Relaxed structures: Pmmn RuB2(110) on P63/mmc Pr(0001)

6 cells of RuB2(110) on 11 of Pr(0001), with [1-1-2] along [5-4-10]; the film is strained by +1.3% and −1.1% in the plane and +0.1% along its normal. The learned potential PET-MAD placed the film on the substrate, for up to three pairs of terminations. DFT then relaxed up to 6 Å on each side of the interface, with the rest of the substrate held and the rest of the film rigid, and the same atoms of each slab alone.

The interface (120 B, 44 Pr and 60 Ru atoms), relaxed in r2SCAN+rVV10:
224
Lattice="-1.8636 9.6834 0 -13.045 -3.2278 0 0 0 34.56" pbc="T T F"
Pr -13.04 -1.082 6.642
Pr -9.313 -1.082 6.642
Pr -5.586 -1.082 6.642
Pr -11.176 2.146 6.642
Pr -7.449 2.146 6.642
Pr -3.722 2.146 6.642
Pr -13.04 5.374 6.642
Pr -9.313 5.374 6.642
Pr -5.586 5.374 6.642
Pr -1.859 5.374 6.642
Pr -3.722 8.602 6.642
Pr -11.172 -0.009 9.428
Pr -7.445 -0.009 9.428
Pr -3.718 -0.009 9.428
Pr -13.036 3.219 9.428
Pr -9.308 3.219 9.428
Pr -5.581 3.219 9.428
Pr -1.854 3.219 9.428
Pr -14.899 6.447 9.428
Pr -11.172 6.447 9.428
Pr -7.445 6.447 9.428
Pr -3.718 6.447 9.428
Pr -13.016 -1.204 12.359
Pr -11.166 2.121 12.412
Pr -9.333 5.407 12.449
Pr -5.565 5.514 12.393
Pr -9.361 -1.063 12.533
Pr -5.678 -1.073 12.508
Pr -3.87 2.085 12.461
Pr -7.476 2.256 12.455
Pr -12.951 5.273 12.464
Pr -1.792 5.151 12.57
Pr -3.554 8.599 12.588
Pr -12.494 0.706 15.528
Pr -9.133 1.18 15.647
Pr -5.825 1.671 15.633
Pr -2.305 2.288 15.626
Pr -10.929 4.123 15.579
Pr -7.479 4.913 15.642
Pr -9.371 7.711 15.615
Pr -11.072 -2.561 15.657
Pr -14.364 3.835 15.685
Pr -4.187 5.196 15.677
Pr -5.737 8.485 15.653
B -5.915 -0.809 17.624
B -4.341 2.935 17.621
B -5.766 6.639 17.64
B -8.901 -0.803 17.698
B -13.883 1.394 17.738
B -10.925 1.381 17.685
B -7.332 2.928 17.677
B -12.353 5.136 17.652
B -9.361 5.13 17.662
B -2.356 0.76 17.833
B -12.522 -2.414 17.867
B -2.876 6.679 17.855
Ru -10.976 -0.786 18.223
Ru -7.367 0.692 18.207
Ru -4.39 0.773 18.23
Ru -12.357 2.886 18.214
Ru -9.402 2.969 18.221
Ru -5.799 4.427 18.213
Ru -10.807 6.642 18.2
Ru -7.836 6.717 18.222
Ru -4.21 8.207 18.218
Ru -0.829 2.342 18.263
Ru -2.863 4.54 18.289
Ru -14.41 5.141 18.319
B -10.874 4.534 18.535
B -6.369 8.203 18.542
B -7.426 -1.406 18.55
B -0.936 0.203 18.644
B -9.499 0.718 18.565
B -12.412 0.775 18.568
B -5.861 2.33 18.554
B -2.964 2.319 18.594
B -7.936 4.465 18.553
B -4.369 6.077 18.619
B -1.409 6.091 18.62
B -12.907 6.617 18.59
B -10.236 -0.173 20.125
B -7.327 -0.245 20.118
B -3.718 1.436 20.139
B -12.294 1.921 20.128
B -5.783 3.507 20.123
B -8.685 3.594 20.118
B -10.743 5.682 20.11
B -4.231 7.286 20.147
B -7.128 7.356 20.114
B -0.809 1.386 20.178
B -2.162 5.206 20.175
B -13.65 5.743 20.174
Ru -10.327 -2.418 20.631
Ru -3.803 -0.818 20.611
Ru -12.357 -0.192 20.648
Ru -8.781 1.346 20.62
Ru -5.845 1.405 20.637
Ru -2.26 2.96 20.64
Ru -13.743 3.5 20.644
Ru -10.814 3.574 20.629
Ru -7.226 5.105 20.617
Ru -9.262 7.332 20.632
Ru -4.3 5.169 20.656
Ru -2.747 8.952 20.679
B -12.436 -2.446 21.106
B -8.826 -0.776 21.089
B -5.916 -0.842 21.084
B -2.319 0.837 21.107
B -10.881 1.323 21.088
B -13.79 1.373 21.102
B -4.371 2.926 21.095
B -7.28 2.983 21.088
B -12.233 5.141 21.099
B -9.334 5.083 21.083
B -5.734 6.746 21.095
B -2.818 6.698 21.101
B -11.627 0.43 22.578
B -8.714 0.383 22.577
B -5.104 2.044 22.578
B -2.192 1.997 22.577
B -13.684 2.535 22.577
B -7.161 4.149 22.577
B -10.073 4.196 22.578
B -3.551 5.81 22.578
B -12.131 6.3 22.577
B -5.608 7.914 22.577
B -8.521 7.962 22.578
B -1.998 9.575 22.578
Ru -11.704 -1.819 23.047
Ru -5.182 -0.205 23.047
Ru -10.151 1.947 23.047
Ru -3.629 3.561 23.047
Ru -8.598 5.713 23.047
Ru -2.076 7.327 23.047
Ru -8.777 -1.732 23.064
Ru -2.254 -0.119 23.064
Ru -7.224 2.033 23.064
Ru -0.701 3.647 23.064
Ru -12.193 4.185 23.064
Ru -5.671 5.799 23.064
B -10.215 -0.171 23.532
B -7.3 -0.215 23.531
B -3.693 1.443 23.532
B -0.777 1.399 23.531
B -12.27 1.937 23.531
B -8.662 3.595 23.532
B -5.747 3.551 23.531
B -2.14 5.209 23.532
B -13.632 5.747 23.532
B -10.717 5.703 23.531
B -4.194 7.317 23.531
B -7.109 7.361 23.532
B -11.641 -2.771 25.006
B -5.118 -1.157 25.006
B -8.032 -1.107 25.008
B -1.51 0.507 25.008
B -13.002 1.045 25.008
B -10.088 0.995 25.006
B -3.565 2.609 25.006
B -6.479 2.659 25.008
B -11.449 4.811 25.008
B -8.535 4.761 25.006
B -4.926 6.425 25.008
B -2.012 6.375 25.006
Ru -13.077 -1.211 25.435
Ru -6.555 0.403 25.435
Ru -11.524 2.555 25.435
Ru -5.002 4.169 25.435
Ru -9.971 6.321 25.435
Ru -3.449 7.935 25.435
Ru -10.141 -1.121 25.462
Ru -3.618 0.493 25.462
Ru -8.588 2.645 25.462
Ru -2.065 4.259 25.462
Ru -13.557 4.797 25.462
Ru -7.035 6.411 25.462
B -11.592 0.438 25.963
B -8.671 0.397 25.962
B -2.148 2.011 25.962
B -5.07 2.052 25.963
B -13.64 2.548 25.962
B -10.039 4.204 25.963
B -7.118 4.162 25.962
B -3.517 5.818 25.963
B -12.087 6.314 25.962
B -5.565 7.928 25.962
B -8.486 7.97 25.963
B -1.964 9.583 25.963
B -13.035 -2.122 27.593
B -9.451 -0.504 27.585
B -6.513 -0.508 27.593
B -2.929 1.11 27.585
B -11.482 1.644 27.593
B -7.898 3.262 27.585
B -4.96 3.258 27.593
B -1.376 4.876 27.585
B -12.868 5.414 27.585
B -9.929 5.409 27.593
B -6.345 7.027 27.585
B -3.407 7.023 27.593
Ru -11.559 -0.491 27.866
Ru -7.974 1.038 27.851
Ru -5.036 1.123 27.866
Ru -1.452 2.652 27.851
Ru -12.944 3.19 27.851
Ru -10.006 3.274 27.866
Ru -6.421 4.804 27.851
Ru -3.483 4.888 27.866
Ru -11.391 6.956 27.851
Ru -8.453 7.04 27.866
Ru -4.868 8.57 27.851
Ru -1.93 8.654 27.866
B -11.562 -2.75 28.248
B -5.039 -1.137 28.248
B -10.009 1.015 28.248
B -3.486 2.629 28.248
B -8.456 4.781 28.248
B -1.933 6.395 28.248
B -7.986 -1.139 28.256
B -1.463 0.475 28.256
B -12.955 1.013 28.256
B -6.433 2.627 28.256
B -11.402 4.778 28.256
B -4.88 6.392 28.256

The strained slab of Pmmn RuB2(110) alone (120 B and 60 Ru atoms), relaxed in r2SCAN+rVV10:
180
Lattice="-1.8636 9.6834 0 -13.045 -3.2278 0 0 0 24" pbc="T T F"
B -12.359 -2.339 6.779
B -8.771 -0.726 6.787
B -5.836 -0.725 6.779
B -2.249 0.888 6.787
B -13.741 1.426 6.787
B -10.806 1.427 6.779
B -7.219 3.04 6.787
B -4.283 3.041 6.779
B -12.188 5.192 6.787
B -9.253 5.193 6.779
B -5.665 6.806 6.787
B -2.73 6.806 6.779
Ru -10.834 -0.748 7.198
Ru -7.239 0.788 7.196
Ru -4.312 0.865 7.199
Ru -0.717 2.402 7.196
Ru -12.209 2.939 7.196
Ru -9.281 3.017 7.198
Ru -5.686 4.553 7.196
Ru -2.759 4.631 7.198
Ru -14.251 5.169 7.199
Ru -10.656 6.705 7.196
Ru -7.728 6.783 7.198
Ru -4.133 8.319 7.196
B -7.313 -1.356 7.474
B -0.791 0.258 7.474
B -12.283 0.796 7.474
B -9.348 0.79 7.464
B -5.76 2.41 7.474
B -2.826 2.404 7.465
B -10.73 4.562 7.475
B -7.795 4.556 7.464
B -4.207 6.176 7.474
B -1.273 6.17 7.465
B -12.765 6.708 7.464
B -6.242 8.322 7.465
B -10.129 -0.108 9.078
B -7.21 -0.148 9.081
B -3.607 1.506 9.078
B -0.687 1.466 9.081
B -12.18 2.003 9.081
B -5.657 3.617 9.081
B -8.576 3.658 9.078
B -2.054 5.271 9.078
B -13.546 5.809 9.078
B -10.627 5.769 9.081
B -7.023 7.423 9.078
B -4.104 7.383 9.081
Ru -10.222 -2.345 9.575
Ru -3.699 -0.731 9.575
Ru -12.25 -0.116 9.602
Ru -8.669 1.421 9.575
Ru -5.727 1.498 9.602
Ru -2.146 3.035 9.575
Ru -13.638 3.573 9.575
Ru -10.697 3.65 9.602
Ru -7.116 5.187 9.575
Ru -4.174 5.263 9.602
Ru -9.144 7.415 9.603
Ru -2.621 9.029 9.602
B -12.325 -2.369 10.036
B -5.802 -0.755 10.036
B -8.715 -0.699 10.038
B -2.192 0.915 10.038
B -10.772 1.397 10.036
B -13.685 1.453 10.038
B -4.249 3.011 10.036
B -7.162 3.067 10.038
B -12.132 5.219 10.038
B -9.219 5.162 10.036
B -5.609 6.833 10.038
B -2.696 6.776 10.036
B -11.507 0.511 11.522
B -8.595 0.464 11.521
B -4.984 2.125 11.522
B -2.072 2.078 11.521
B -13.564 2.615 11.521
B -7.042 4.229 11.521
B -9.954 4.277 11.522
B -3.431 5.891 11.522
B -12.011 6.381 11.521
B -8.401 8.042 11.522
B -5.489 7.995 11.521
B -1.878 9.656 11.522
Ru -11.584 -1.738 11.991
Ru -8.657 -1.652 12.009
Ru -5.062 -0.124 11.991
Ru -2.134 -0.038 12.009
Ru -13.626 0.5 12.009
Ru -10.031 2.028 11.991
Ru -7.104 2.114 12.009
Ru -3.509 3.642 11.991
Ru -12.073 4.266 12.009
Ru -8.478 5.794 11.991
Ru -5.551 5.88 12.009
Ru -1.956 7.407 11.991
B -10.095 -0.09 12.477
B -7.18 -0.134 12.476
B -3.573 1.524 12.477
B -0.658 1.48 12.476
B -12.15 2.018 12.476
B -5.627 3.632 12.476
B -8.542 3.676 12.477
B -2.02 5.29 12.477
B -13.512 5.828 12.477
B -10.597 5.784 12.476
B -6.99 7.442 12.477
B -4.074 7.398 12.476
B -11.521 -2.69 13.951
B -4.998 -1.076 13.951
B -7.913 -1.026 13.953
B -1.39 0.588 13.953
B -12.882 1.126 13.953
B -9.968 1.076 13.951
B -6.36 2.74 13.953
B -3.445 2.69 13.951
B -8.415 4.841 13.951
B -11.329 4.892 13.953
B -4.807 6.505 13.953
B -1.892 6.455 13.951
Ru -12.957 -1.13 14.38
Ru -10.021 -1.04 14.406
Ru -6.435 0.484 14.38
Ru -3.498 0.574 14.406
Ru -11.404 2.636 14.38
Ru -8.468 2.726 14.406
Ru -4.882 4.25 14.38
Ru -1.945 4.34 14.406
Ru -13.437 4.877 14.406
Ru -9.851 6.402 14.38
Ru -6.915 6.491 14.406
Ru -3.329 8.015 14.38
B -11.472 0.519 14.908
B -8.551 0.477 14.907
B -4.95 2.133 14.908
B -2.028 2.091 14.907
B -13.52 2.629 14.907
B -6.998 4.243 14.907
B -9.919 4.284 14.908
B -3.397 5.898 14.908
B -14.889 6.436 14.908
B -11.967 6.395 14.907
B -5.445 8.009 14.907
B -8.366 8.05 14.908
B -12.915 -2.041 16.538
B -9.331 -0.423 16.529
B -6.393 -0.427 16.538
B -2.809 1.191 16.529
B -11.362 1.724 16.538
B -7.778 3.342 16.529
B -4.84 3.338 16.538
B -1.256 4.956 16.529
B -12.748 5.494 16.529
B -9.809 5.49 16.538
B -6.225 7.108 16.529
B -3.287 7.104 16.538
Ru -11.439 -0.411 16.811
Ru -7.854 1.119 16.796
Ru -4.916 1.203 16.811
Ru -1.332 2.733 16.796
Ru -12.824 3.271 16.796
Ru -9.886 3.355 16.811
Ru -6.301 4.885 16.796
Ru -3.363 4.969 16.811
Ru -11.271 7.037 16.796
Ru -8.333 7.121 16.811
Ru -4.748 8.651 16.796
Ru -1.81 8.735 16.811
B -11.442 -2.67 17.193
B -7.866 -1.058 17.201
B -4.919 -1.056 17.193
B -1.343 0.555 17.201
B -12.836 1.093 17.201
B -9.889 1.096 17.193
B -6.313 2.707 17.201
B -3.366 2.71 17.193
B -11.283 4.859 17.201
B -8.336 4.862 17.193
B -4.76 6.473 17.201
B -1.813 6.476 17.193
